Relaxed surfaces of InAlN2 (P3m1)

Miller indices refer to the conventional cell with roughly a = 3.3 Å, c = 5.4 Å. A slab's termination, or an adsorbate's site, needn't be the most stable one. Unless it was free, the lattice is the bulk crystal's, which may come from another functional.

A (10-10) slab (5 Al, 5 In and 10 N atoms), relaxed in r2SCAN+rVV10 with the first 8 atoms held:
20
Lattice="3.3003 0 0 0 5.4464 0 0 0 26.7254" pbc="T T F"
Al 0 2.696 10.981
N 0 4.553 10.981
N 0 2.15 12.886
In 0 5.419 12.886
Al 1.65 2.696 13.839
N 1.65 4.553 13.839
N 1.65 2.15 15.745
In 1.65 5.419 15.745
In 0 5.423 7.214
N 0 1.989 7.519
N 1.65 4.452 8.017
Al 1.65 2.576 8.188
In 1.65 5.413 9.998
N 1.65 2.137 10.12
Al 0 2.722 16.59
N 0 4.58 16.753
N 0 2.116 18.471
In 0 5.384 18.821
Al 1.65 2.849 19.064
N 1.65 4.499 19.689

A (11-20) slab (7 Al, 7 In and 14 N atoms), relaxed in r2SCAN+rVV10:
28
Lattice="5.4464 0 0 0 5.7164 0 0 0 24.241" pbc="T T F"
N 4.463 3.747 6.963
In 5.422 5.57 7.12
N 2.001 5.641 7.485
Al 2.795 4.021 7.589
N 4.544 0.938 8.716
In 5.406 2.853 8.658
Al 2.672 0.977 8.876
N 2.137 2.85 8.917
In 0 0.019 10.424
N 4.592 3.802 10.407
N 2.183 0.016 10.531
Al 2.72 3.834 10.533
Al 2.734 0.968 12.121
N 4.606 0.957 12.121
N 2.184 2.87 12.121
In 5.441 2.888 12.121
N 2.183 0.016 13.71
Al 2.72 3.834 13.708
In 0 0.019 13.817
N 4.592 3.802 13.834
N 2.137 2.85 15.324
Al 2.672 0.977 15.365
N 4.544 0.938 15.525
In 5.406 2.853 15.583
Al 2.795 4.021 16.652
N 2.001 5.641 16.756
In 5.422 5.57 17.121
N 4.463 3.747 17.278

A (01-11) slab (6 Al, 6 In and 12 N atoms), relaxed in r2SCAN+rVV10 with the first 10 atoms held:
24
Lattice="3.3003 0 0 -1.6502 6.1509 0 0 0 29.1034" pbc="T T F"
Al 1.65 5.486 11.81
In 0 2.632 12.232
N 1.65 2.308 13.478
N 1.65 5.888 13.751
Al 1.65 0.663 14.341
In 1.65 3.96 14.763
N 0 3.636 16.009
N 1.65 1.065 16.282
Al 0 1.991 16.872
In 0 5.288 17.293
In 1.65 4.786 7.255
N 0 5.622 8.303
N 1.65 3.308 8.994
In 1.65 1.22 9.517
Al 0 4.11 9.513
N 0 0.966 10.853
N 0 4.595 11.336
N 1.65 5.013 18.569
N 0 2.334 18.763
Al 1.65 3.251 19.28
In 0 0.52 20.046
N 1.65 3.553 21.141
N 0 6.111 21.201
Al 0 4.305 21.428

A (01-13) slab (14 Al, 14 In and 28 N atoms), relaxed in r2SCAN+rVV10 with the first 24 atoms held:
56
Lattice="6.6007 0 0 -1.6502 10.1581 0 0 0 23.8399" pbc="T T F"
N 1.65 0.325 10.25
N 4.951 0.325 10.25
N 0 5.978 10.235
N 3.3 5.978 10.235
Al 1.65 7.075 10.285
Al 4.951 7.075 10.285
In 1.65 2.398 10.54
In 4.951 2.398 10.54
N 0 2.738 11.782
N 3.3 2.738 11.782
N 1.65 8.39 11.767
N 4.951 8.39 11.767
Al 0 9.487 11.817
Al 3.3 9.487 11.817
In 0 4.811 12.073
In 3.3 4.811 12.073
N 1.65 0.645 13.3
N 4.951 0.645 13.3
Al 0 1.742 13.35
Al 3.3 1.742 13.35
N 1.65 5.15 13.315
N 4.951 5.15 13.315
In 1.65 7.223 13.605
In 4.951 7.223 13.605
In -0.071 7.786 7.154
In 3.374 7.79 7.153
N 4.347 5.679 7.344
N 5.553 5.677 7.344
N 0.01 1.513 7.515
N 3.287 1.481 7.529
Al 1.653 2.243 7.617
Al 4.944 2.174 7.674
N 1.65 7.904 8.517
N 1.652 3.855 8.619
N 4.953 8.027 8.663
N 4.946 3.634 8.849
Al -0.065 4.679 8.866
Al 3.363 4.682 8.869
In 1.648 10.007 8.997
In 4.953 10.074 9.003
N 0 3.057 14.771
N 3.3 3.058 14.773
Al 1.65 4.052 14.85
Al 4.95 4.084 14.847
N 0.005 7.62 14.882
N 3.295 7.62 14.892
In 0.001 9.738 15.319
In 3.299 9.714 15.334
Al 0.001 6.17 16.04
Al 3.299 6.164 16.047
N 1.649 5.355 16.209
N 4.951 5.397 16.185
N 0.023 0.058 16.504
N 3.276 0.059 16.507
In -0.266 2.068 16.757
In 3.568 2.069 16.758
